Relaxed surfaces of CsPbIBr2 (Pnma)

Miller indices refer to the conventional cell with roughly a = 9.9 Å, b = 4.6 Å, c = 17.1 Å. A slab's termination, or an adsorbate's site, needn't be the most stable one. Unless it was free, the lattice is the bulk crystal's, which may come from another functional.

A (101) slab (16 Br, 8 Cs, 8 I and 8 Pb atoms), relaxed in r2SCAN+rVV10 with the first 20 atoms held:
40
Lattice="4.6194 0 0 0 19.8759 0 0 0 33.9661" pbc="T T F"
I 1.155 12.197 13.431
Br 3.465 15.587 13.382
Pb 1.155 9.144 13.489
Br 1.155 5.941 13.887
Pb 1.155 17.245 14.55
Cs 1.155 1.9 14.839
Br 3.465 9.118 15.508
Br 3.465 19.008 15.536
Cs 3.465 12.745 16.408
I 3.465 4.205 16.8
I 1.155 15.671 17.166
Cs 1.155 7.131 17.558
Br 1.155 0.868 18.43
Br 1.155 10.758 18.458
Cs 3.465 17.976 19.127
Pb 3.465 2.631 19.416
Br 3.465 13.935 20.079
I 3.465 7.679 20.535
Pb 3.465 10.732 20.477
Br 1.155 4.288 20.584
I 3.465 19.056 8.086
Cs 1.155 1.931 9.212
Br 1.155 5.577 9.832
Br 1.155 15.568 9.818
Cs 3.465 12.953 10.649
Pb 3.465 17.467 10.637
Br 3.465 9.105 11.446
Pb 3.465 5.793 11.759
Br 1.155 19.103 11.883
I 3.465 2.743 12.02
I 1.155 17.133 21.946
Br 3.465 0.773 22.083
Pb 1.155 14.083 22.207
Br 1.155 10.771 22.521
Pb 1.155 2.409 23.329
Cs 1.155 6.922 23.318
Br 3.465 4.308 24.148
Br 3.465 14.298 24.135
Cs 3.465 17.945 24.754
I 1.155 0.82 25.88

A (001) slab (8 Br, 4 Cs, 4 I and 4 Pb atoms), relaxed in r2SCAN+rVV10:
20
Lattice="4.6194 0 0 0 9.9435 0 0 0 32.4506" pbc="T T F"
I 1.155 3.129 8.135
Cs 3.465 5.837 9.358
Br 3.465 9.554 9.968
Pb 1.155 1.553 10.696
Br 3.465 3.212 11.871
Br 1.155 6.656 11.99
Pb 3.465 8.453 12.998
Br 1.155 0.328 13.797
Cs 1.155 4.056 14.619
I 3.465 6.932 15.653
I 3.465 1.96 16.798
Cs 1.155 9.028 17.831
Br 1.155 5.3 18.653
Pb 3.465 3.482 19.453
Br 1.155 1.684 20.461
Br 3.465 8.184 20.58
Pb 1.155 6.524 21.755
Br 3.465 4.582 22.482
Cs 3.465 0.865 23.092
I 1.155 8.101 24.315

A (112) slab (24 Br, 12 Cs, 12 I and 12 Pb atoms), relaxed in r2SCAN+rVV10:
60
Lattice="10.9641 0 0 3.8925 19.1411 0 0 0 27.6912" pbc="T T F"
I 8.193 17.855 8.098
Br 3.824 9.784 8.572
Br 8.174 0.647 8.839
Br 0.739 2.886 8.855
Pb 3.111 12.695 9.181
Cs 4.607 18.538 9.338
I 13.024 15.621 9.356
Br 11.489 11.738 9.739
Cs 9.321 14.652 9.813
Pb 5.544 0.665 10.034
Cs 9.937 8.528 10
Br 7.384 11.345 10.211
I 6.53 6.905 10.335
Pb 9.31 3.04 10.369
Cs 3.283 4.754 10.686
Pb 5.218 9.604 11.042
Br 2.917 1.115 11.804
I 6.226 15.9 11.776
Br 2.317 8.357 11.942
Br 3.765 12.492 11.906
Br 6.505 3.141 11.957
Br 10.162 17.884 12.041
I 10.707 5.278 12.075
Br 9.944 0.995 12.355
Pb 11.974 11.195 12.878
Cs 13.605 16.37 13.063
Br 9.453 9.748 13.337
I 10.722 13.937 13.316
Pb 7.468 17.97 13.645
Cs 7.156 12.643 13.672
Pb 7.389 1.171 14.046
Cs 7.7 6.499 14.019
I 4.134 5.204 14.375
Br 5.403 9.393 14.354
Cs 1.251 2.771 14.628
Pb 2.883 7.946 14.813
Br 4.913 18.146 15.336
I 4.15 13.863 15.616
Br 4.694 1.257 15.65
Br 12.539 10.784 15.749
Br 8.352 16 15.734
Br 11.091 6.65 15.785
I 8.63 3.241 15.915
Br 11.939 18.026 15.887
Pb 9.639 9.537 16.649
Cs 11.574 14.387 17.005
Pb 5.547 16.101 17.322
I 8.326 12.236 17.356
Br 7.473 7.796 17.48
Cs 4.92 10.613 17.692
Pb 9.313 18.476 17.657
Cs 5.536 4.489 17.878
Br 3.367 7.403 17.953
I 1.833 3.52 18.336
Cs 10.249 0.603 18.353
Pb 11.746 6.446 18.511
Br 14.118 16.256 18.836
Br 6.683 18.494 18.852
Br 11.033 9.357 19.119
I 6.663 1.286 19.593

A (210) slab (32 Br, 16 Cs, 16 I and 16 Pb atoms), relaxed in r2SCAN+rVV10:
80
Lattice="13.5731 0 0 0 17.2098 0 0 0 29.4582" pbc="T T F"
I 12.24 12.315 8.294
I 5.454 13.5 8.294
Cs 8.597 11.435 8.367
Cs 1.81 14.38 8.367
Br 2.409 10.594 9.205
Br 9.196 15.221 9.205
Br 6.292 8.745 9.449
Br 13.078 17.07 9.449
Pb 13.253 9.678 9.542
Pb 6.466 16.137 9.542
Pb 10.431 0.824 9.976
Pb 3.645 7.781 9.976
Br 10.302 8.792 10.135
Br 3.515 17.023 10.135
Br 7.4 1.855 10.437
Br 0.614 6.75 10.437
I 11.488 3.622 10.643
I 4.701 4.983 10.643
Cs 1.606 2.758 10.837
Cs 8.393 5.847 10.837
Cs 5.407 11.452 11.591
Cs 12.193 14.363 11.591
I 9.066 12.31 12.01
I 2.28 13.505 12.01
Br 13.174 10.534 12.256
Br 6.387 15.281 12.256
Br 3.418 8.627 12.725
Br 10.204 17.188 12.725
Pb 10.158 9.645 12.951
Pb 3.372 16.17 12.951
Br 0.673 0.07 13.306
Pb 7.23 1.112 13.277
Pb 0.443 7.493 13.277
Br 7.46 8.535 13.306
Br 4.429 1.997 13.488
Br 11.215 6.608 13.488
I 8.333 3.811 14.178
I 1.546 4.794 14.178
Cs 11.957 2.741 14.344
Cs 5.17 5.864 14.344
Cs 2.114 11.346 15.114
Cs 8.901 14.469 15.114
I 5.738 12.416 15.281
I 12.525 13.399 15.281
Br 9.642 10.602 15.97
Br 2.856 15.213 15.97
Br 13.398 8.675 16.152
Pb 6.842 9.716 16.181
Pb 0.055 16.098 16.181
Br 6.611 17.139 16.152
Pb 3.913 1.04 16.508
Pb 10.699 7.565 16.508
Br 10.653 0.022 16.734
Br 3.867 8.583 16.734
Br 0.897 1.929 17.202
Br 7.684 6.676 17.202
I 5.005 3.705 17.448
I 11.791 4.9 17.448
Cs 8.664 2.847 17.867
Cs 1.878 5.758 17.867
Cs 12.465 11.363 18.621
Cs 5.678 14.452 18.621
I 2.583 12.227 18.816
I 9.37 13.588 18.816
Br 6.671 10.46 19.022
Br 13.457 15.355 19.022
Br 3.77 0.187 19.323
Br 10.556 8.418 19.323
Pb 3.64 9.429 19.482
Pb 10.427 16.386 19.482
Pb 0.818 1.073 19.917
Pb 7.605 7.532 19.917
Br 7.779 0.14 20.009
Br 0.993 8.465 20.009
Br 11.662 1.989 20.253
Br 4.875 6.616 20.253
Cs 5.474 2.83 21.091
Cs 12.261 5.775 21.091
I 1.831 3.71 21.164
I 8.617 4.895 21.164

A (211) slab (32 Br, 16 Cs, 16 I and 16 Pb atoms), relaxed in r2SCAN+rVV10:
80
Lattice="13.5731 0 0 3.1443 17.5394 0 0 0 30.2452" pbc="T T F"
Br 13.049 0.315 8.446
Pb 10.387 1.239 8.954
Cs 8.728 11.648 9.331
I 12.331 12.72 9.594
Br 7.453 2.161 9.686
I 5.647 13.715 9.687
Cs 15.623 14.656 9.878
Br 6.301 8.873 9.983
I 11.459 3.715 10.147
Br 2.462 10.779 10.106
Pb 13.292 9.863 10.246
Cs 1.577 2.687 10.317
Pb 3.636 7.857 10.3
I 4.621 4.966 10.483
Br 14.171 6.776 10.549
Br 10.357 8.765 10.656
Cs 8.313 5.778 10.852
Br 9.335 15.484 10.928
Br 13.348 17.266 11.348
Pb 6.565 16.062 11.42
Pb 7.236 0.693 12.118
Br 3.682 17.137 12.344
Br 4.38 1.41 12.581
Cs 5.416 11.171 12.574
Br 13.197 10.147 13.068
I 9.111 11.947 13.075
Cs 12.13 14.242 13.143
Br 3.419 8.175 13.158
I 15.836 13.184 13.346
Br 11.213 6.047 13.528
Pb 14.006 6.973 13.481
Pb 10.178 9.154 13.563
Cs 11.902 2.141 13.669
I 8.287 3.14 13.741
Br 7.467 8 13.732
I 1.533 4.146 13.875
Br 6.361 14.701 13.902
Cs 5.165 5.156 14.279
Pb 3.302 15.585 14.845
Br 9.866 16.602 14.986
Br 14.136 16.518 15.26
Pb 7.127 17.535 15.4
Cs 2.119 10.424 15.966
Br 0.923 0.88 16.344
I 5.752 11.435 16.37
Br 13.39 7.58 16.513
I 12.57 12.44 16.504
Cs 8.955 13.439 16.577
Pb 10.679 6.427 16.682
Br 9.644 9.534 16.717
Pb 6.852 8.607 16.764
I 5.022 2.396 16.899
Cs 8.727 1.338 17.102
Br 3.866 7.406 17.087
I 11.747 3.634 17.17
Br 7.66 5.434 17.178
Cs 1.868 4.41 17.672
Br 2.904 14.17 17.664
Br 6.747 15.983 17.901
Pb 13.621 14.887 18.128
Pb 3.863 17.058 18.825
Br 10.654 15.854 18.898
Br 11.522 0.096 19.317
Cs 12.544 9.802 19.393
Br 10.5 6.816 19.589
Br 6.687 8.804 19.697
I 2.664 10.615 19.762
Pb 3.649 7.723 19.945
Cs 5.708 12.894 19.928
Pb 7.565 5.717 20
Br 4.822 4.801 20.139
I 9.399 11.866 20.098
Br 14.557 6.708 20.262
Cs 5.235 0.924 20.367
I 1.638 1.866 20.558
Br 13.404 13.42 20.559
I 8.527 2.86 20.651
Cs 12.13 3.932 20.915
Pb 10.471 14.342 21.291
Br 7.808 15.266 21.799

A (013) slab (24 Br, 12 Cs, 12 I and 12 Pb atoms), relaxed in r2SCAN+rVV10:
60
Lattice="9.9435 0 0 0 22.0958 0 0 0 27.6424" pbc="T T F"
Pb 6.28 5.623 8.521
Pb 8.635 16.671 8.521
Br 8.238 3.866 9.401
I 7.765 7.988 9.448
Br 6.677 14.914 9.401
I 7.151 19.036 9.448
Cs 9.041 0.394 9.556
Cs 5.874 11.442 9.556
Br 5.431 0.775 10.064
Br 9.484 11.823 10.064
I 3.052 9.058 10.226
I 1.92 20.106 10.226
Br 4.703 5.253 10.717
Br 0.268 16.301 10.717
Cs 0.913 5.962 11.021
Cs 4.058 17.01 11.021
Br 1.657 2.295 11.242
Br 3.315 13.343 11.242
Pb 3.351 0.087 12.021
Pb 1.62 11.135 12.021
Pb 6.428 2.888 12.058
Pb 8.487 13.936 12.058
Cs 5.856 8.223 12.891
Cs 9.06 19.271 12.891
Br 8.269 0.804 13.046
Br 6.646 11.852 13.046
Br 9.626 8.893 13.383
Br 5.289 19.941 13.383
I 8.037 5.13 13.492
I 6.878 16.178 13.492
I 3.065 5.918 14.15
I 1.907 16.966 14.15
Br 4.654 2.155 14.26
Br 0.318 13.203 14.26
Br 3.297 10.244 14.596
Br 1.675 21.292 14.596
Cs 0.884 2.825 14.751
Cs 4.088 13.873 14.751
Pb 1.456 8.16 15.585
Pb 8.323 10.961 15.621
Pb 3.516 19.208 15.585
Pb 6.592 22.009 15.621
Br 6.629 8.753 16.401
Br 8.287 19.801 16.401
Cs 5.885 5.086 16.622
Cs 9.03 16.134 16.622
Br 9.675 5.795 16.925
Br 5.24 16.843 16.925
I 8.024 1.99 17.416
I 6.891 13.037 17.416
Br 0.46 10.273 17.579
Br 4.512 21.321 17.579
Cs 4.069 10.654 18.086
Cs 0.902 21.702 18.086
I 2.793 3.06 18.194
Br 3.266 7.182 18.241
I 2.179 14.108 18.194
Br 1.705 18.229 18.241
Pb 1.308 5.425 19.121
Pb 3.664 16.473 19.121

A (013) slab (40 Br, 20 Cs, 20 I and 20 Pb atoms), relaxed in r2SCAN+rVV10:
100
Lattice="9.9435 0 0 0 22.0958 0 0 0 34.8382" pbc="T T F"
Pb 6.215 5.681 8.556
Pb 8.7 16.728 8.556
Br 8.203 3.894 9.316
Br 6.713 14.942 9.316
Cs 9.025 0.405 9.504
I 7.739 8.004 9.503
Cs 5.89 11.453 9.504
I 7.176 19.052 9.503
Br 5.403 0.72 10.088
Br 9.512 11.768 10.088
I 3.117 9.02 10.228
I 1.854 20.068 10.228
Br 4.684 5.231 10.777
Br 0.288 16.278 10.777
Cs 0.887 5.978 11.026
Cs 4.085 17.026 11.026
Br 1.65 2.27 11.177
Br 3.321 13.318 11.177
Pb 3.31 0.036 12.042
Pb 6.458 2.9 11.983
Pb 1.662 11.084 12.042
Pb 8.458 13.948 11.983
Br 8.277 0.769 13.006
Cs 5.857 8.247 12.964
Br 6.638 11.817 13.006
Cs 9.058 19.295 12.964
Br 9.681 8.869 13.422
Br 5.234 19.917 13.422
I 8.013 5.139 13.474
I 6.902 16.187 13.474
Br 4.63 2.188 14.14
Br 0.342 13.236 14.14
I 3.019 5.993 14.17
I 1.952 17.041 14.17
Cs 0.886 2.866 14.649
Cs 4.086 13.914 14.649
Br 3.286 10.284 14.698
Br 1.686 21.332 14.698
Pb 6.489 0.014 15.442
Pb 8.426 11.062 15.442
Pb 1.517 8.117 15.77
Pb 3.454 19.165 15.77
Br 6.697 8.868 16.546
Br 8.218 19.916 16.546
Cs 5.868 5.318 16.63
Cs 9.047 16.365 16.63
I 7.96 2.154 17.05
I 6.955 13.202 17.05
Br 9.632 5.929 17.117
Br 5.284 16.977 17.117
Br 0.312 10.373 17.721
Br 4.66 21.421 17.721
I 2.988 3.099 17.788
I 1.984 14.147 17.788
Cs 4.075 10.984 18.208
Cs 0.896 22.032 18.208
Br 3.247 7.434 18.292
Br 1.725 18.482 18.292
Pb 8.426 8.184 19.068
Pb 6.489 19.232 19.068
Pb 1.517 5.24 19.397
Pb 3.455 16.287 19.397
Br 6.658 6.017 20.141
Br 8.257 17.065 20.141
Cs 5.858 2.387 20.189
Cs 9.058 13.435 20.189
Br 9.602 3.065 20.698
I 6.924 10.308 20.668
Br 5.313 14.113 20.698
I 7.991 21.356 20.668
I 3.042 0.114 21.364
Br 0.263 7.432 21.416
I 1.93 11.162 21.364
Br 4.709 18.48 21.416
Br 3.306 4.485 21.832
Br 1.666 15.533 21.832
Cs 4.086 8.055 21.874
Cs 0.886 19.102 21.874
Pb 8.282 5.218 22.796
Pb 6.634 16.266 22.796
Pb 1.486 2.354 22.856
Pb 3.486 13.402 22.856
Br 6.622 2.983 23.661
Br 8.293 14.031 23.661
Cs 9.057 10.323 23.812
Cs 5.859 21.371 23.812
Br 9.656 0.023 24.061
Br 5.259 11.071 24.061
I 6.826 7.281 24.61
I 8.089 18.329 24.61
Br 0.432 4.533 24.75
Br 4.54 15.581 24.75
Cs 4.053 4.849 25.334
I 2.205 8.297 25.335
Cs 0.918 15.897 25.334
I 2.767 19.345 25.335
Br 3.231 1.359 25.522
Br 1.741 12.407 25.522
Pb 3.728 10.621 26.283
Pb 1.244 21.669 26.283

A (212) slab (32 Br, 16 Cs, 16 I and 16 Pb atoms), relaxed in r2SCAN+rVV10:
80
Lattice="13.5731 0 0 6.2885 18.4929 0 0 0 30.8202" pbc="T T F"
I 14.815 17.421 8.078
Cs 5.014 0.261 8.497
Br 12.426 0.412 9.668
Pb 9.601 0.885 10.174
Cs 14.854 14.238 10.349
Br 2.542 1.992 10.417
I 11.096 7.134 10.439
Br 12.525 11.23 10.49
Pb 9.94 9.977 10.65
Br 6.83 9.046 10.735
I 18.532 14.99 10.766
Pb 5.991 12.114 10.949
Br 8.756 12.936 10.931
Cs 14.645 8.244 10.968
Br 6.726 1.739 11.095
Br 16.55 11.173 11.229
I 11.638 16.131 11.206
Pb 13.443 2.667 11.399
Cs 7.99 17.089 11.39
Br 10.466 3.248 12.208
Br 15.723 17.534 12.348
Cs 4.681 4.073 12.808
I 14.63 4.995 13.194
Pb 12.701 18.222 13.252
Br 3.899 7.925 13.499
Br 9.736 9.915 13.522
Cs 11.633 12.992 13.485
Br 13.363 0.798 13.585
I 7.836 5.975 13.553
Pb 6.755 8.766 13.64
Br 5.867 12.017 13.795
Br 3.74 0.669 13.996
Br 13.746 9.767 14.073
Pb 16.429 10.986 14.145
Cs 11.464 6.758 14.211
I 15.252 13.82 14.203
Pb 10.337 1.417 14.481
I 8.511 14.949 14.47
Cs 18.388 15.812 14.542
Br 7.501 2.13 15.049
Br 12.36 16.363 15.771
Cs 1.473 2.681 16.278
Pb 9.524 17.076 16.339
I 11.351 3.544 16.35
I 4.61 4.673 16.617
Cs 8.398 11.735 16.609
Pb 3.432 7.507 16.675
Br 6.116 8.725 16.747
Br 16.122 17.824 16.824
Br 13.995 6.476 17.025
Pb 13.106 9.727 17.18
Br 6.498 17.695 17.235
Cs 8.228 5.501 17.336
Br 10.125 8.578 17.298
Br 15.963 10.568 17.321
I 12.026 12.518 17.268
Pb 7.161 0.271 17.568
I 5.232 13.498 17.626
Cs 15.181 14.42 18.012
Br 4.139 0.959 18.472
Br 9.395 15.245 18.612
Cs 11.872 1.404 19.43
Pb 6.418 15.826 19.421
I 8.224 2.362 19.614
Br 3.312 7.32 19.591
Br 13.136 16.754 19.726
Br 11.106 5.557 19.889
Pb 13.871 6.379 19.871
Cs 5.217 10.249 19.853
I 1.329 3.503 20.054
Br 13.031 9.447 20.085
Pb 9.921 8.516 20.171
Br 7.336 7.263 20.33
I 8.766 11.359 20.381
Br 17.319 16.501 20.403
Cs 5.007 4.255 20.472
Pb 10.261 17.608 20.646
Br 7.435 18.081 21.153
Cs 14.847 18.232 22.324
I 5.046 1.072 22.742

A (310) slab (32 Br, 16 Cs, 16 I and 16 Pb atoms), relaxed in r2SCAN+rVV10:
80
Lattice="17.0564 0 0 0 17.2098 0 0 0 28.0308" pbc="T T F"
I 16.191 12.409 8.07
Cs 2.341 14.3 8.764
Br 16.76 17.064 9.243
Pb 14.077 0.921 9.321
Br 11.18 2.208 9.272
Pb 16.879 9.756 9.321
Br 13.869 8.811 9.381
I 5.997 13.488 9.451
Br 2.641 10.522 9.613
Cs 12.177 5.745 10.027
Cs 9.059 11.313 10.033
I 15.143 3.518 10.225
Br 0.658 6.766 10.51
Pb 3.711 7.763 10.632
Br 6.458 8.725 10.738
Pb 6.704 16.133 10.821
I 12.49 12.456 10.921
Br 3.66 17 10.852
Br 9.502 15.443 11.004
Cs 1.616 2.656 11.202
Cs 15.706 14.352 11.314
Br 7.603 2.005 11.583
I 4.604 4.941 11.597
Pb 10.383 1.128 11.853
Br 10.565 8.546 11.888
Br 13.433 17.17 11.919
Br 16.365 10.567 12.015
Pb 13.318 9.748 12.054
I 2.098 13.407 12.428
Cs 8.093 5.947 12.55
Cs 5.237 11.445 12.684
Br 14.238 6.725 12.951
I 11.286 3.845 13.134
Pb 17.039 7.583 13.217
Br 2.993 8.612 13.251
Br 0.191 17.114 13.283
Br 6.056 15.246 13.458
Pb 2.906 16.085 13.566
I 8.75 12.323 13.698
Cs 14.855 2.663 14.034
Cs 11.751 14.547 13.997
I 0.8 4.887 14.333
Pb 6.644 1.125 14.464
Br 3.494 1.964 14.573
Br 9.359 0.096 14.748
Br 6.557 8.598 14.78
Pb 9.567 9.627 14.814
I 15.32 13.365 14.897
Br 12.368 10.484 15.08
Cs 4.313 5.765 15.347
Cs 1.457 11.262 15.481
I 7.452 3.803 15.603
Br 10.241 6.643 16.016
Pb 13.289 7.462 15.977
Br 13.174 0.04 16.112
Br 16.041 8.663 16.143
Pb 16.224 16.082 16.178
I 4.946 12.269 16.433
Br 1.948 15.205 16.448
Cs 10.9 2.858 16.716
Cs 7.934 14.554 16.829
Br 0.048 1.767 17.027
I 14.117 4.754 17.109
Br 5.89 0.21 17.179
Pb 2.846 1.077 17.209
Br 3.092 8.485 17.293
Pb 5.839 9.447 17.399
Br 8.892 10.444 17.521
I 11.464 13.692 17.806
Cs 0.491 5.897 17.998
Cs 14.429 11.465 18.003
Br 6.909 6.688 18.417
I 3.553 3.722 18.58
Br 12.738 8.399 18.65
Pb 9.728 7.454 18.71
Pb 12.53 16.288 18.71
Br 9.847 0.146 18.788
Br 15.426 15.002 18.759
Cs 7.209 2.91 19.267
I 10.416 4.8 19.96

A (213) slab (48 Br, 24 Cs, 24 I and 24 Pb atoms), relaxed in r2SCAN+rVV10:
120
Lattice="13.5731 0 0 -4.1403 19.9812 0 0 0 33.9238" pbc="T T F"
I 4.77 19.714 7.975
Br 8.783 3.74 8.445
Cs 5.75 1.725 8.578
I 1.214 8.92 8.576
Pb 2.2 5.891 8.939
Br 12.605 1.6 9.52
Cs 4.421 10.549 9.538
Br 9.868 11.433 9.475
Pb -0.549 12.209 9.523
Br 2.065 13.333 9.531
Br -1.501 14.852 9.984
Cs 4.49 16.617 9.958
Pb 9.764 1.679 10.154
Br -0.21 5.728 10.238
Br 6.194 13.458 10.157
Pb 9.064 14.411 10.159
Br 2.799 3.173 10.306
I 8.236 17.338 10.428
I 1.24 18.492 10.84
I 4.226 6.932 10.905
Cs 8.065 6.029 10.95
Cs -2.409 19.585 11.236
I 11.021 8.103 11.741
Br 6.97 2.537 11.753
Pb -0.046 3.279 11.853
Br 7.005 9.699 12.161
Pb 9.821 10.743 12.348
Br -0.701 11.803 12.324
Br 10.734 3.925 12.535
Cs 1.132 8.592 12.485
Br 5.164 19.415 12.607
Cs 1.244 14.954 12.656
Br 3.267 11.583 12.879
Br 8.974 13.904 12.967
Pb 5.997 12.729 13.1
Pb 6.455 0.081 13.329
I 4.881 15.49 13.566
Cs 4.6 4.271 13.742
I -1.881 16.697 13.844
Br 13.007 0.93 13.885
Br 3.559 0.818 14.149
I 1.022 5.177 14.127
Cs 8.007 17.49 14.289
Pb 10.214 1.667 14.679
I 7.779 6.108 14.716
Br 3.784 7.995 15.083
Pb 6.714 8.94 15.233
Cs 11.435 6.864 15.293
Br 9.473 10.17 15.373
Br 1.998 17.788 15.465
Cs -1.908 13.225 15.588
Br 7.248 2.063 15.72
Br -0.084 9.908 15.754
Pb 2.806 11.015 15.898
Br 5.714 11.887 16.029
Pb -0.885 18.418 16.172
I 1.771 13.825 16.328
Cs 1.411 2.389 16.621
Br 5.886 19.367 16.651
I 11.327 3.446 16.955
I 8.535 14.816 16.969
Cs 4.878 15.872 17.303
Br -3.738 18.876 17.273
I 4.518 4.437 17.596
Pb 3.034 19.825 17.751
Br 0.574 6.374 17.895
Pb 3.483 7.247 18.026
Br 6.372 8.354 18.17
Br -0.959 16.199 18.204
Cs 8.196 5.037 18.336
Br 4.29 0.473 18.459
Br 10.389 8.091 18.551
Cs 8.426 11.397 18.631
Pb -0.426 9.322 18.691
Br 2.504 10.267 18.841
I -1.49 12.154 19.208
Pb 9.648 16.595 19.244
Cs 11.855 0.772 19.635
I 5.266 13.084 19.796
Br 2.73 17.444 19.775
Br 6.854 17.331 20.038
I 8.169 1.565 20.079
Cs 1.688 13.991 20.182
I 1.407 2.772 20.357
Pb -0.167 18.181 20.595
Pb 0.291 5.532 20.824
Br 10.888 4.358 20.957
Br 3.021 6.679 21.044
Cs 5.045 3.308 21.268
Br -3.015 18.828 21.316
Cs 5.156 9.67 21.439
Br 9.128 14.337 21.389
Br 6.989 6.458 21.599
Pb 10.041 7.519 21.575
Br -0.716 8.563 21.762
Pb 6.334 14.983 22.071
I 8.84 10.158 22.183
Br -0.682 15.725 22.17
Cs 4.558 18.658 22.688
I 2.062 11.33 23.018
Cs -1.777 12.233 22.973
I 0.908 19.75 23.083
I 11.625 0.923 23.496
Br 3.489 15.089 23.618
Br 6.499 12.533 23.686
Pb 10.798 3.851 23.764
Br 0.094 4.804 23.767
Pb 10.097 16.583 23.77
Br 7.789 3.41 23.94
Cs 1.799 1.645 23.966
Br 4.224 4.929 24.393
Pb 6.837 6.052 24.401
Br 9.993 6.828 24.448
Cs 1.867 7.713 24.386
Br 7.257 16.661 24.404
Pb 4.088 12.371 24.985
I 5.075 9.341 25.348
Cs 0.539 16.537 25.346
Br -2.495 14.521 25.478
I -2.622 18.529 25.949

A (211) slab (32 Br, 16 Cs, 16 I and 16 Pb atoms), relaxed in r2SCAN+rVV10:
80
Lattice="13.5731 0 0 3.1443 17.5394 0 0 0 29.0791" pbc="T T F"
Br 12.566 2.086 8.251
Pb 5.584 2.965 8.466
Cs 4.641 13.698 8.774
I 8.274 14.689 8.909
I 15.088 15.594 9.088
Br 3.24 4.151 9.15
I 7.28 5.257 9.241
Cs 11.559 16.577 9.252
Br 2.231 10.86 9.452
Br 11.938 12.704 9.463
Pb 9.194 11.823 9.62
Pb 13.173 9.814 9.734
Cs 11.161 4.853 9.795
Br 10.069 8.724 9.946
I 14.252 6.951 9.973
Br 6.238 10.801 10.112
Br 2.173 0.01 10.252
Cs 4.366 7.748 10.301
Pb 12.846 0.604 10.577
Br 5.948 1.619 10.868
Br 9.913 1.565 11.436
Pb 2.911 2.518 11.836
Cs 14.821 13.187 12.003
Br 13.717 3.343 12.239
Br 9.061 12.184 12.426
I 4.912 13.925 12.546
Cs 7.978 16.094 12.524
Br 12.905 10.138 12.577
I 11.659 15.163 12.681
Br 7.118 8.013 12.882
Pb 9.889 9.004 12.878
Cs 7.841 4.101 13.021
Pb 6.058 11.158 13.023
I 4.205 5.091 13.159
Br 3.399 9.919 13.177
I 10.986 6.22 13.313
Br 15.586 16.688 13.636
Cs 14.643 7.086 13.763
Pb 9.662 0.103 14.064
Br 2.721 0.964 14.386
Br 6.712 0.995 14.693
Pb 13.344 1.855 15.015
Cs 11.507 12.412 15.316
Br 10.564 2.811 15.443
I 15.164 13.278 15.766
Br 9.178 9.579 15.903
I 8.372 14.408 15.92
Pb 6.519 8.341 16.056
Cs 4.736 15.398 16.058
Pb 2.688 10.494 16.201
Br 5.459 11.485 16.197
I 0.918 4.336 16.398
I 7.665 5.573 16.533
Br 13.245 9.36 16.502
Cs 4.599 3.404 16.555
Br 3.516 7.314 16.653
Br 12.433 16.155 16.84
Cs 11.329 6.312 17.076
Pb 9.666 16.98 17.243
Br 13.093 0.394 17.643
Br 3.485 0.34 18.211
Pb 10.16 1.355 18.502
Br 7.26 1.949 18.827
Cs 8.211 11.75 18.778
Br 6.339 8.697 18.967
Br 2.508 10.774 19.133
I 11.898 12.547 19.106
Pb 12.977 9.684 19.345
Cs 14.989 14.645 19.284
Pb 3.383 7.676 19.46
Br 14.212 6.795 19.616
Br 10.346 8.638 19.627
Cs 1.018 2.921 19.827
I 5.297 14.241 19.838
Br 9.337 15.347 19.929
I 11.062 3.905 19.991
I 4.304 4.809 20.17
Cs 7.936 5.801 20.305
Pb 6.993 16.533 20.613
Br 13.584 17.412 20.828

A (112) slab (24 Br, 12 Cs, 12 I and 12 Pb atoms), relaxed in r2SCAN+rVV10:
60
Lattice="10.9641 0 0 3.8925 19.1411 0 0 0 27.6689" pbc="T T F"
I 6.374 0.355 8.044
Br 7.482 16.3 8.434
Br 10.157 2.22 8.78
Br 2.83 4.333 8.814
Pb 5.18 14.946 9.122
Cs 2.761 0.792 9.251
I 3.653 17.422 9.437
Cs 10.918 16.168 9.798
Pb 7.514 2.328 9.962
Br 13.34 13.373 9.951
Pb 11.344 4.602 10.212
Cs 11.687 10.304 10.234
I 8.085 8.935 10.251
Cs 5.213 6.352 10.671
Br 9.29 12.959 10.712
Pb 6.829 11.568 11.123
Br 8.526 5.023 11.685
Br 4.923 2.784 11.831
Br 4.067 10.194 11.843
I 1.676 6.97 11.885
Br 8.216 0.443 11.995
Br 5.684 14.583 11.955
I 8.209 17.734 12.044
Br 0.908 2.7 12.32
Pb 3.092 13.153 12.789
Cs 4.583 18.23 13.134
I 12.643 15.795 13.33
Cs 9.619 8.251 13.737
Pb 5.63 0.654 13.787
Br 11.463 11.566 13.757
Pb 9.227 3.013 13.882
Br 7.286 11.242 13.912
Cs 9.13 14.558 13.932
I 6.106 7.013 14.338
Cs 3.201 4.579 14.535
Pb 4.693 9.656 14.88
Br 2.984 0.968 15.349
I 10.54 5.075 15.625
Br 6.64 3.225 15.674
Br 2.101 8.226 15.713
Br 9.934 0.884 15.837
Br 3.718 12.615 15.826
I 6.109 15.839 15.784
Br 10.223 17.785 15.983
Pb 11.92 11.24 16.546
Br 9.459 9.849 16.957
Cs 13.536 16.456 16.997
Cs 7.062 12.505 17.435
I 10.664 13.873 17.418
Pb 7.405 18.207 17.456
Pb 7.342 1.339 17.707
Br 5.409 9.436 17.717
Cs 7.831 6.641 17.87
I 4.132 5.387 18.232
Cs 1.131 2.876 18.418
Pb 2.605 7.863 18.547
Br 4.699 1.448 18.889
Br 4.955 18.475 18.855
Br 11.267 6.509 19.235
I 8.483 3.312 19.625
